Relaxed surfaces of LiLa2ReO6 (P21/c)

Miller indices refer to the conventional cell with roughly a = 5.6 Å, b = 5.8 Å, c = 9.6 Å, beta = 124.6°. A slab's termination, or an adsorbate's site, needn't be the most stable one. Unless it was free, the lattice is the bulk crystal's, which may come from another functional.

A (011) slab (24 La, 12 Li, 72 O and 12 Re atoms), relaxed in r2SCAN+rVV10 with the first 40 atoms held:
120
Lattice="11.1891 0 0 -5.5209 9.6063 0 0 0 28.5393" pbc="T T F"
O 1.778 5.283 12.393
O 7.372 5.283 12.393
La 0.131 3.231 12.517
La 5.726 3.231 12.517
O 4.03 0.222 12.722
O 9.625 0.222 12.722
O 0.563 7.965 12.68
O 6.157 7.965 12.68
O 1.152 1.021 12.787
O 6.747 1.021 12.787
O 3.331 3.062 12.822
O 8.925 3.062 12.822
La -2.636 7.73 12.939
La 2.959 7.73 12.939
O -1.105 5.587 13.133
O 4.49 5.587 13.133
Re 2.88 4.634 13.859
Re 8.475 4.634 13.859
Re 0.12 9.437 13.859
Re 5.714 9.437 13.859
O 1.271 3.681 14.586
O 6.865 3.681 14.586
La 2.802 1.538 14.779
La 8.396 1.538 14.779
O -3.165 6.205 14.896
O 2.43 6.205 14.896
O -0.986 8.247 14.931
O 4.608 8.247 14.931
O -0.397 1.302 15.038
O 5.198 1.302 15.038
O -3.864 9.045 14.996
O 1.73 9.045 14.996
La 0.035 6.037 15.201
La 5.629 6.037 15.201
O -1.612 3.984 15.325
O 3.983 3.984 15.325
Li 0.086 2.976 16.146
Li 5.681 2.976 16.146
Li -2.674 7.78 16.146
Li 2.92 7.78 16.146
La 0.18 6.825 7.949
La 5.774 6.825 7.949
O -3.771 8.669 7.86
O 1.824 8.669 7.86
O 0.541 1.851 8.1
O 6.135 1.85 8.1
O -1.659 3.541 8.311
O 3.936 3.541 8.311
O 0.946 4.613 8.267
O 6.54 4.613 8.267
O -2.096 6.422 8.283
O 3.499 6.422 8.283
La 2.895 1.396 8.54
La 8.49 1.396 8.54
O -1.08 8.921 8.574
O 4.515 8.921 8.575
Re 0.004 3.21 9.13
Re 5.598 3.21 9.13
Re -2.698 7.975 9.235
Re 2.897 7.975 9.235
O 1.24 7.034 9.966
O 6.835 7.034 9.966
La -2.813 4.909 10.124
La 2.781 4.909 10.124
O -1.032 1.923 10.311
O 4.562 1.923 10.311
O 1.649 2.8 10.279
O 7.244 2.8 10.279
O -3.153 9.549 10.366
O 2.442 9.549 10.366
O -0.416 4.504 10.51
O 5.178 4.504 10.51
La 0.033 9.372 10.677
La 5.628 9.372 10.677
O -1.642 7.323 10.783
O 3.953 7.323 10.783
Li 2.875 1.482 11.618
Li 8.47 1.482 11.618
Li 0.047 6.286 11.585
Li 5.642 6.286 11.585
O 1.591 1.954 17.05
O 7.186 1.954 17.05
La -5.371 9.504 17.059
La 0.223 9.504 17.059
O 0.536 4.642 17.328
O 6.131 4.642 17.328
O -2.167 9.329 17.33
O 3.428 9.329 17.33
La 2.929 4.448 17.437
La 8.524 4.448 17.437
O -1.46 6.533 17.39
O 4.134 6.533 17.39
O 1.213 7.284 17.373
O 6.808 7.284 17.373
O -1.233 2.349 17.505
O 4.362 2.349 17.505
Re 2.931 1.334 18.455
Re 8.525 1.334 18.455
Re 0.158 6.135 18.583
Re 5.752 6.135 18.583
La -2.63 7.864 19.168
La 2.965 7.864 19.168
O 1.434 0.269 19.278
O 7.029 0.269 19.278
La 0.151 2.725 19.3
La 5.746 2.725 19.3
O 2.481 3.007 19.485
O 8.076 3.007 19.485
O 1.892 5.792 19.526
O 7.486 5.792 19.526
O -0.908 4.845 19.569
O 4.686 4.845 19.569
O -0.276 7.586 19.718
O 5.318 7.586 19.718
O 4.304 0.78 19.771
O 9.898 0.78 19.771
Li -2.598 4.563 20.325
Li 2.996 4.563 20.324
Li 0.094 9.275 20.259
Li 5.689 9.275 20.259

A (11-3) slab (16 La, 8 Li, 48 O and 8 Re atoms), relaxed in r2SCAN+rVV10:
80
Lattice="7.9545 0 0 -0.0123 11.1539 0 0 0 27.0122" pbc="T T F"
O 0.453 7.224 7.856
O 7.669 4.311 8.134
O 3.92 6.338 8.301
O 0.154 10.045 8.353
O 6.108 8.404 9.042
La 2.037 5.72 9.183
La 5.825 5.816 9.198
Re 0.024 8.308 9.158
O 6.062 2.331 9.342
Re 7.884 2.965 9.292
O 1.87 3.266 9.413
Li 4.076 8.251 9.467
Li 3.911 2.809 9.574
La 6.282 11.048 9.622
La 1.965 10.842 9.728
O 1.954 8.351 9.765
O 0.355 1.237 10.325
O 4.217 10.079 10.253
O 7.705 6.821 10.431
O 4.401 4.368 10.545
O 3.652 1.524 10.925
O 7.78 9.482 10.855
O 7.681 3.705 11.042
O 4.388 7.13 11.034
O 2.154 5.497 11.612
O 6.025 0.335 12.038
La 1.878 2.859 11.964
La 5.709 2.737 12.069
Li 0.094 5.508 12.102
Re 4.052 5.494 12.119
O 2.081 10.572 12.119
Re 4.043 11.032 12.051
La 2.203 8.142 12.242
La 6.258 8.163 12.221
Li 0.037 10.991 12.26
O 5.94 5.468 12.543
O 3.704 3.841 13.219
O 4.408 9.407 13.164
O 0.286 7.127 13.281
O 0.503 1.484 13.37
O 3.641 6.587 13.641
O 3.858 0.944 13.73
O 0.44 4.229 13.793
O 7.678 9.817 13.847
O 6.159 2.604 14.468
Li 4.095 8.233 14.751
La 1.928 11.083 14.769
La 5.829 11.061 14.789
Re 0.093 2.577 14.892
Li 4.052 2.563 14.909
La 6.39 5.333 14.941
O 2.051 8.653 14.892
La 2.266 5.211 15.047
O 6.074 7.735 14.974
Re 0.089 8.192 14.96
O 1.991 2.573 15.4
O 7.71 0.941 15.977
O 4.418 4.365 15.97
O 0.492 6.547 16.086
O 4.307 9.742 16.157
O 7.697 3.702 16.467
O 4.395 1.249 16.58
O 3.789 6.833 16.687
O 7.87 9.145 16.758
O 2.178 10.874 17.245
La 2.167 8.383 17.283
Li 0.234 5.261 17.437
La 5.804 8.176 17.39
Li 0.055 10.974 17.544
O 2.274 4.805 17.599
Re 4.215 5.105 17.72
O 6.036 5.739 17.67
La 6.274 2.254 17.814
La 2.107 2.351 17.828
Re 4.109 10.916 17.853
O 5.979 10.82 17.971
O 0.225 1.733 18.711
O 3.978 9.18 18.658
O 4.429 3.759 18.879
O 3.691 0.847 19.155

A (100) slab (24 La, 12 Li, 72 O and 12 Re atoms), relaxed in r2SCAN+rVV10:
120
Lattice="11.0798 0 0 5.3254 9.7216 0 0 0 29.3315" pbc="T T F"
Li 8.576 1.611 8.239
Li 2.964 1.881 8.288
O 10.035 0.533 8.573
O 2.772 3.688 8.649
O 10.851 8.492 8.623
O 7.236 5.387 8.67
O 4.574 1.472 9.06
O 8.904 3.144 9.113
La 5.406 3.746 9.129
La 8.503 7.657 9.05
O 7.279 0.841 9.224
La 11.242 3.185 9.23
O 12.685 6.196 9.204
O 6.255 8.251 9.201
La 13.609 8.3 9.153
O 1.606 1.213 9.26
O 9.958 5.644 9.359
O 4.358 5.916 9.362
Re 5.589 0.083 9.931
Re 0.137 0.051 9.955
Re 8.365 4.787 10.043
Re 2.768 4.974 10.053
O 9.292 8.958 10.779
O 6.829 3.867 10.919
O 15.039 8.759 10.863
O 12.288 4.099 11.003
O 10.686 1.617 11.096
O 3.943 3.77 11.148
O 7.909 6.436 11.136
O 12.083 8.603 11.088
La 2.978 1.432 11.319
La 8.227 1.819 11.309
La 11.203 6.328 11.343
La 5.453 6.839 11.304
O 5.649 1.273 11.551
O 9.423 4.195 11.606
O 13.874 6.206 11.605
O 6.544 9.274 11.606
Li 5.603 3.311 12.422
Li 8.288 8.177 12.405
Li 11.128 3.31 12.479
Li 13.842 8.149 12.454
O 5.568 5.23 13.142
O 8.419 0.344 13.173
O 1.717 2.321 13.165
O 9.92 7.221 13.16
La 11.046 0.298 13.437
La 2.903 4.643 13.414
La 8.168 5.131 13.442
La 11.116 9.541 13.439
O 3.367 0.129 13.576
O 7.283 2.83 13.602
O 11.54 5.001 13.603
O 4.433 7.725 13.574
O 4.376 2.652 13.919
O 7.122 7.387 13.909
O 12.558 7.534 13.914
O 9.996 2.524 13.972
Re 5.533 6.541 14.646
Re 2.874 1.661 14.661
Re 8.406 1.674 14.684
Re 11.065 6.553 14.669
O 1.381 0.681 15.416
O 6.817 0.827 15.421
O 9.563 5.562 15.411
O 3.943 5.69 15.359
O 2.399 3.213 15.728
O 6.656 5.384 15.729
O 9.506 0.49 15.757
O 10.572 8.085 15.754
La 5.771 3.083 15.888
La 11.036 3.571 15.916
La 13.973 7.916 15.893
La 8.148 8.395 15.89
O 4.019 0.993 16.17
O 8.371 2.984 16.189
O 12.222 5.894 16.166
O 5.52 7.87 16.158
Li 5.65 0.037 16.925
Li 0.097 0.065 16.876
Li 2.811 4.905 16.851
Li 8.336 4.903 16.908
O 11.146 2.008 17.726
O 4.517 4.019 17.725
O 12.721 8.662 17.724
O 8.29 6.942 17.779
La 8.486 1.374 18.026
La 2.736 1.887 17.986
La 5.712 6.395 18.021
La 10.96 6.783 18.011
O 6.03 1.779 18.195
O 9.996 4.444 18.183
O 14.333 6.597 18.234
O 7.182 9.333 18.243
O 12.731 4.116 18.328
O 7.11 4.347 18.412
O 15.305 9.177 18.468
O 9.972 8.978 18.551
Re 11.171 3.24 19.277
Re 5.574 3.427 19.288
Re 8.35 8.131 19.4
Re 13.802 8.163 19.375
O 9.581 2.296 19.969
O 3.98 2.57 19.971
O 1.254 2.018 20.127
La 13.776 5.029 20.1
O 12.333 7.001 20.07
O 6.66 7.374 20.106
O 13.008 9.684 20.129
La 8.534 4.466 20.201
O 5.035 5.07 20.218
La 5.656 9.636 20.177
La 5.435 0.558 20.28
O 9.365 6.741 20.27
O 6.702 2.827 20.661
O 11.167 4.526 20.682
O 8.414 9.442 20.709
O 14.984 7.681 20.757
Li 10.974 6.333 21.042
Li 5.363 6.603 21.091

A (10-2) slab (24 La, 12 Li, 72 O and 12 Re atoms), relaxed in r2SCAN+rVV10:
120
Lattice="11.1539 0 0 -5.4503 9.7514 0 0 0 29.1989" pbc="T T F"
Li -2.603 4.827 8.237
Li 5.71 9.541 8.204
O -1.23 3.628 8.495
O -3.812 8.767 8.511
O 4.692 4.026 8.568
O 1.742 8.724 8.621
O -2.266 6.413 9.017
O 6.016 1.576 9.15
O 1.663 3.517 9.086
O 4.486 8.571 9.06
O 0.03 1.308 9.239
La 2.541 1.307 9.154
La 8.394 1.764 9.186
La 0.084 6.867 9.193
O 7.244 4.025 9.295
La 5.292 6.386 9.264
O -1.188 8.981 9.397
O 2.855 6.317 9.462
Re -0.022 3.225 9.881
Re 5.529 3.224 9.913
Re -2.804 8.076 9.964
Re 2.787 8.176 10.025
O 3.96 2.358 10.698
O -0.025 5.087 10.669
O 6.806 7.223 10.808
O 8.27 0.197 10.888
O 9.553 2.799 11.057
O 5.088 4.816 11.064
O -3.247 9.723 11.083
La 2.603 4.592 11.193
O 1.155 7.783 11.151
La 5.585 0.211 11.272
La -2.633 5.053 11.272
La 5.506 9.576 11.308
O 1.026 2.644 11.501
O 6.58 2.629 11.451
O -1.723 7.386 11.474
O 3.997 7.588 11.53
Li 2.659 1.656 12.425
Li 8.264 1.657 12.43
Li -0.037 6.554 12.4
Li 5.57 6.577 12.446
O 4.21 0.635 13.132
O 7.111 5.494 13.121
O 1.671 5.685 13.118
O 9.951 0.809 13.211
O 3.192 3.351 13.421
O -1.216 5.3 13.433
O 7.039 0.463 13.465
La -0.243 3.103 13.517
La 5.627 3.533 13.515
La 2.593 8.01 13.5
O 6.063 8.221 13.515
La -2.669 8.368 13.497
O 1.437 0.966 13.896
O 8.321 3.063 13.853
O 4.332 5.838 13.885
O -0.017 7.949 13.872
Re 2.738 4.952 14.547
Re 5.443 0.075 14.607
Re 8.339 4.934 14.592
Re 11.043 0.058 14.651
O 5.462 1.947 15.347
O 1.191 4.043 15.303
O -2.806 6.812 15.327
O 3.999 8.923 15.313
La 8.154 1.475 15.684
La 2.871 1.907 15.682
O 6.744 4.546 15.735
La -0.153 6.393 15.702
O 2.269 6.54 15.683
La 5.738 6.751 15.698
O -0.564 1.658 15.778
O -1.608 9.461 15.766
O 3.831 4.199 15.987
O -1.582 4.375 16.067
O -4.493 9.076 16.081
O 1.221 9.265 16.079
Li -0.029 3.354 16.77
Li 5.516 3.355 16.767
Li -2.786 8.207 16.798
Li 2.761 8.181 16.751
O 1.601 2.366 17.698
O 7.202 2.379 17.749
O 4.334 7.171 17.667
O -1.099 7.376 17.725
La 8.196 4.798 17.927
La 2.826 5.184 17.89
La -0.189 9.709 17.926
La 0.024 0.418 18.005
O 7.176 6.978 18.048
O 8.694 0.193 18.137
O 4.228 2.211 18.142
O 0.425 5.038 18.115
O 5.512 4.813 18.311
O 1.526 7.538 18.391
O -1.334 2.651 18.503
O -2.799 9.674 18.53
Re 5.544 6.585 19.174
Re -0.018 6.685 19.234
Re 2.649 1.784 19.318
Re 8.252 1.786 19.287
O 5.474 8.444 19.736
O -1.635 5.781 19.801
O 6.536 0.986 19.905
La 3.038 8.374 19.936
La 5.386 3.246 20.013
O 7.763 3.435 20.049
La 0.087 3.703 20.043
O 2.597 3.702 19.96
La -2.907 7.894 20.006
O 0.964 1.492 20.113
O 3.844 6.189 20.138
O -0.557 8.348 20.182
O 9.087 0.984 20.633
O 6.588 6.038 20.578
O 3.856 1.381 20.705
O 0.99 5.995 20.688
Li 5.229 0.182 20.962
Li 2.621 5.22 20.995

A (011) slab (24 La, 12 Li, 72 O and 12 Re atoms), relaxed in r2SCAN+rVV10:
120
Lattice="11.1891 0 0 -5.5209 9.6063 0 0 0 29.3604" pbc="T T F"
Li 2.886 4.699 8.206
Li 0.216 0.013 8.331
O 1.708 8.456 8.708
O 0.737 1.696 8.826
O -3.996 8.467 8.861
O 3.985 3.492 9.028
O 1.218 4.495 8.957
O 6.051 1.514 9.13
O -1.546 3.473 9.086
O 6.741 4.343 9.091
O 3.427 6.296 9.068
La 0.091 6.532 9.124
O -2.225 6.326 9.213
La 5.74 6.431 9.279
O 4.425 9.001 9.251
La 3.044 1.374 9.37
La 8.427 1.415 9.369
O -1.16 8.881 9.4
Re 0.096 3.118 9.913
Re 5.68 3.101 10.027
Re 2.889 7.94 10.021
Re -2.704 7.92 10.155
O 1.426 6.954 10.963
O -1.018 1.897 11.131
O 1.653 2.736 11.143
La -2.687 4.76 11.074
La 2.838 4.803 11.105
O 7.027 6.909 11.098
O 7.294 2.689 11.209
O -0.297 4.607 11.197
O 2.497 9.455 11.198
O 4.535 2.006 11.285
O 5.221 4.628 11.256
O -3.119 9.489 11.263
O 4.184 7.314 11.435
La 0.08 9.417 11.462
La 5.641 9.395 11.492
O -1.437 7.34 11.562
Li 2.873 1.463 12.484
Li 8.465 1.46 12.481
Li 0.134 6.311 12.463
Li 5.725 6.275 12.489
O 7.359 5.222 13.24
O 1.751 5.267 13.225
La 0.145 3.239 13.283
La 5.706 3.226 13.323
O 9.63 0.21 13.549
O 0.62 7.987 13.494
O 6.159 7.957 13.541
O 4.035 0.217 13.57
O 1.14 1.035 13.617
O 6.755 1.037 13.602
O 8.964 3.041 13.652
O 3.306 3.071 13.66
La -2.623 7.724 13.69
La 3.002 7.721 13.673
O -1.094 5.58 13.929
O 4.467 5.611 13.931
Re 8.497 4.618 14.672
Re 2.871 4.652 14.693
Re 0.132 9.434 14.673
Re 5.715 9.442 14.693
O 1.273 3.69 15.437
O 6.9 3.658 15.434
La 2.802 1.545 15.675
La 8.366 1.548 15.692
O -3.127 6.198 15.705
O 2.403 6.228 15.714
O -0.962 8.235 15.749
O 5.209 1.313 15.825
O 4.612 8.232 15.764
O -3.855 9.053 15.795
O 1.737 9.059 15.818
O -0.441 1.282 15.872
La 5.661 6.043 16.042
O -1.572 4.001 16.14
O 4.009 4.048 16.126
La 0.033 6.03 16.082
Li 0.045 2.959 16.901
Li 5.644 2.994 16.875
Li -2.693 7.807 16.882
Li 2.902 7.808 16.884
O 1.617 1.93 17.804
O 7.185 1.956 17.93
La -5.424 9.459 17.905
La 0.207 9.482 17.873
O 6.147 4.643 18.108
O 6.832 7.264 18.081
O -2.222 9.387 18.103
O 0.475 4.662 18.169
O -1.476 6.533 18.222
O 4.073 6.58 18.156
O 1.196 7.372 18.235
O 3.349 9.42 18.168
O 4.34 2.36 18.268
La 2.864 4.509 18.29
La 8.529 4.465 18.261
O -1.247 2.315 18.405
Re 2.883 1.35 19.21
Re 8.479 1.329 19.346
Re 5.687 6.168 19.339
Re 0.082 6.151 19.453
O 1.339 0.389 19.966
La -2.866 7.895 19.995
La 2.939 7.853 19.996
O 6.942 0.269 20.116
La 5.626 2.839 20.087
La 0.089 2.738 20.243
O 2.403 2.944 20.152
O 5.316 7.756 20.235
O 7.939 2.973 20.298
O 4.626 4.927 20.275
O 1.724 5.795 20.279
O 7.382 5.777 20.337
O -1.04 4.774 20.409
O 4.175 0.804 20.506
O -0.559 7.574 20.54
O 9.661 0.814 20.658
Li -0.038 9.256 21.035
Li 8.481 4.571 21.16

A (11-1) slab (16 La, 8 Li, 48 O and 8 Re atoms, net moment 2 μB), relaxed in r2SCAN+rVV10 with the first 32 atoms held:
80
Lattice="7.7785 0 0 -0.0495 7.9456 0 0 0 30.1793" pbc="T T F"
O 3.529 4.324 12.061
O 7.414 7.643 12.128
La 1.927 2.239 12.158
La 1.947 6.119 12.249
O 1.909 0.308 13.618
O 7.451 1.984 13.678
O 4.241 2.122 13.693
O 5.776 4.399 13.745
Re 0.033 0.038 14.012
Li 3.922 0.038 14.012
Li 0.008 4.011 14.012
Re 3.897 4.011 14.012
O 2.018 3.623 14.278
O 3.553 5.9 14.33
O 0.344 6.038 14.346
O 5.886 7.714 14.405
La 5.847 1.903 15.774
O 0.38 0.38 15.895
La 5.867 5.784 15.865
O 3.586 0.389 16.038
O 4.265 3.699 15.963
O 7.471 3.708 16.105
La 1.935 6.25 16.135
La 2.005 2.185 16.226
O 1.917 4.319 17.595
O 5.834 0.465 17.722
O 7.459 5.995 17.654
O 4.249 6.133 17.67
Li 0.065 0.077 17.989
Re 3.955 0.077 17.989
Re 0.041 4.05 17.989
Li 3.93 4.05 17.989
O 4.412 3.288 7.606
O 0.485 0.466 7.673
O 7.486 3.695 7.883
O 3.617 0.102 8.015
La 6.218 1.693 8.104
La 5.524 5.175 8.1
La 2.24 2.143 8.302
La 1.604 6.471 8.284
O 1.988 4.305 9.39
O 7.368 5.954 9.545
O 4.244 5.945 9.791
O 5.87 0.41 9.93
Re 0.078 4.007 9.895
Re 3.875 7.905 10.041
Li 0.021 0.053 10.247
O 0.399 2.052 10.206
O 5.861 3.701 10.195
Li 3.774 3.988 10.224
O 3.523 1.929 10.348
O 1.897 7.524 10.285
La 5.824 5.842 11.758
La 5.832 1.873 11.877
O 0.352 4.323 11.856
O 4.201 7.645 11.992
O 0.386 2.166 18.228
O 3.595 1.965 18.26
O 5.942 3.829 18.277
O 2.005 7.626 18.298
O 0.402 4.319 19.754
La 5.806 2.026 19.927
O 3.706 4.25 19.942
La 5.826 5.896 19.9
O 4.169 7.759 19.95
O 7.035 7.936 20.134
La 2.047 2.194 20.205
La 2.123 6.106 20.277
O 0.024 1.984 21.425
O 5.902 4.044 21.45
O 4.077 2.12 21.601
O 0.136 6.168 21.622
O 1.882 0.182 21.716
Re 4.005 4.088 21.833
Re 0.012 0.1 21.881
Li 0.061 4.089 21.909
O 4.06 5.97 21.93
Li 3.87 0.134 21.96
O 2.133 3.98 21.98
O 6.808 0.145 23.264

A (11-1) slab (16 La, 8 Li, 48 O and 8 Re atoms, net moment 2 μB), relaxed in r2SCAN+rVV10:
80
Lattice="7.7785 0 0 -0.0495 7.9456 0 0 0 31.4727" pbc="T T F"
O 3.245 0.025 7.683
O 7.687 3.382 7.907
La 1.922 5.98 8.179
La 1.821 1.751 8.398
O 2.003 3.96 9.201
O 7.548 5.774 9.304
O 5.779 0.205 9.44
O 3.862 5.951 9.526
Re 7.644 3.899 9.616
Re 3.947 7.845 9.605
O 1.799 7.612 9.837
O 3.505 1.761 10.036
Li 3.828 3.955 9.976
Li 7.598 7.726 9.962
O 5.857 3.742 10.148
O 0.225 1.98 10.154
O 0.438 4.286 11.385
La 5.839 1.655 11.613
La 5.76 5.798 11.614
O 4.223 7.609 11.593
O 3.516 4.288 11.822
O 7.37 7.519 11.793
La 1.907 2.216 12.002
La 1.984 6.185 11.981
O 1.977 0.256 13.295
O 7.457 1.967 13.346
O 4.24 2.106 13.406
O 5.792 4.376 13.505
Re 0.03 0.005 13.732
Li 3.908 0.047 13.806
Re 3.895 3.991 13.777
Li 0.007 3.99 13.892
O 2.008 3.589 14.034
O 3.557 5.884 14.049
O 0.359 6.002 14.033
O 5.819 7.704 14.109
La 5.858 1.854 15.49
La 5.857 5.822 15.609
O 0.393 0.404 15.665
O 4.279 3.682 15.713
O 3.585 0.394 15.779
O 7.464 3.691 15.867
La 1.911 6.289 15.876
La 1.992 2.178 16.039
O 1.917 4.342 17.33
O 7.442 6.015 17.388
O 4.255 6.152 17.407
O 5.827 0.483 17.482
Li 0.071 0.088 17.716
Re 3.929 0.084 17.736
Re 0.044 4.076 17.741
Li 3.938 4.082 17.736
O 2.014 7.625 18.011
O 3.609 1.977 18.091
O 0.42 2.14 18.143
O 5.955 3.814 18.181
La 5.846 5.925 19.54
La 5.952 1.82 19.559
O 0.419 4.482 19.602
O 4.22 7.736 19.666
O 3.602 4.48 19.843
La 2.047 2.424 19.946
O 7.461 7.783 19.92
La 2.008 6.26 20.054
O 1.996 0.419 21.411
O 7.644 2.204 21.394
O 4.312 2.329 21.445
Li 3.985 0.168 21.511
Li 0.172 4.268 21.491
O 5.965 4.431 21.529
Re 0.168 0.224 21.803
Re 3.924 4.254 21.848
O 5.85 0.136 21.918
O 2.112 3.957 21.944
O 3.925 6.142 22.004
O 0.214 6.189 22.003
La 6.015 2.277 23.084
La 6.008 6.163 23.245
O 7.598 0.385 23.647
O 4.723 4.124 23.735

A (010) slab (24 La, 12 Li, 72 O and 12 Re atoms), relaxed in r2SCAN+rVV10 with the first 48 atoms held:
120
Lattice="7.7785 0 0 -0.1149 11.1885 0 0 0 32.8954" pbc="T T F"
O 4.2 3.988 13.361
O 4.143 9.582 13.361
O 7.406 3.893 13.468
O 7.348 9.487 13.468
O 3.545 1.103 13.778
O 3.488 6.697 13.778
O 0.336 1.188 13.888
O 0.278 6.783 13.888
La 5.801 5.523 14.775
La 5.744 11.118 14.775
Re -0.025 2.794 15.036
Li 3.864 2.794 15.036
O 1.851 3.264 14.951
Re -0.082 8.388 15.036
Li 3.807 8.388 15.036
O 1.794 8.858 14.951
O 5.878 2.324 15.121
O 5.82 7.919 15.121
La 1.927 0.065 15.296
La 1.87 5.659 15.296
O 7.393 4.4 16.184
O 7.336 9.994 16.184
O 4.184 4.486 16.293
O 4.126 10.08 16.293
O 0.323 1.695 16.603
O 0.266 7.289 16.603
O 3.529 1.601 16.71
O 3.471 7.195 16.71
La 5.79 2.853 17.601
La 5.732 8.447 17.601
O 1.961 5.126 17.772
O 1.903 10.72 17.772
O 5.776 0.456 17.949
Li -0.05 5.588 17.86
Re 3.84 5.588 17.86
O 5.719 6.05 17.949
Li -0.107 11.182 17.86
Re 3.782 11.182 17.86
La 1.947 2.729 18.119
La 1.89 8.324 18.119
O 4.208 3.981 19.01
O 4.151 9.576 19.01
O 7.414 3.887 19.117
O 7.356 9.481 19.117
O 3.553 1.096 19.427
O 3.496 6.691 19.427
O 0.344 1.182 19.536
O 0.286 6.776 19.536
O 7.184 3.921 8.018
O 7.126 9.515 8.018
O 0.234 1.119 8.406
O 0.176 6.713 8.405
Re -0.004 2.782 9.203
O 1.852 3.169 9.204
Re -0.061 8.376 9.203
O 1.795 8.764 9.204
La 6.009 0.024 9.576
O 5.816 2.311 9.59
La 5.952 5.618 9.575
O 5.759 7.905 9.59
Li 3.766 2.833 9.655
Li 3.708 8.427 9.655
La 1.79 5.561 9.822
La 1.733 11.155 9.822
O 4.088 4.484 10.462
O 4.031 10.078 10.462
O 7.552 4.274 10.582
O 7.495 9.868 10.582
O 0.27 1.686 10.908
O 0.212 7.281 10.908
O 3.458 1.528 10.972
O 3.4 7.123 10.972
La 5.823 2.78 12.027
La 5.766 8.374 12.027
O 1.878 5.084 12.147
O 1.821 10.678 12.147
O 5.844 0.392 12.163
Re 3.815 5.555 12.192
O 5.787 5.987 12.164
Re 3.757 11.149 12.192
Li -0.022 5.541 12.339
Li -0.08 11.135 12.339
La 1.926 2.695 12.478
La 1.868 8.289 12.478
La 5.795 5.482 20.418
La 5.738 11.076 20.418
Li 3.907 2.737 20.553
Li 3.849 8.331 20.553
O 5.807 2.282 20.745
Re 7.742 2.748 20.704
O 1.934 3.181 20.733
O 5.75 7.876 20.745
Re 7.684 8.342 20.704
O 1.877 8.775 20.734
La 1.916 5.572 20.868
La 1.859 11.166 20.868
O 7.329 4.315 21.925
O 7.271 9.909 21.925
O 4.14 4.472 21.988
O 4.082 10.067 21.988
O 3.708 1.467 22.313
O 3.65 7.061 22.313
O 0.239 1.678 22.433
O 0.182 7.272 22.434
La 5.72 2.757 23.075
La 5.663 8.351 23.075
Li 7.696 0.027 23.241
Li 7.638 5.621 23.241
La 2.106 2.815 23.319
O 1.909 5.101 23.301
La 2.048 8.41 23.319
O 1.852 10.695 23.301
O 5.783 0.358 23.692
Re 3.87 5.571 23.692
O 5.726 5.953 23.692
Re 3.812 11.165 23.692
O 4.107 3.906 24.49
O 4.049 9.5 24.49
O 3.332 1.111 24.878
O 3.274 6.705 24.878
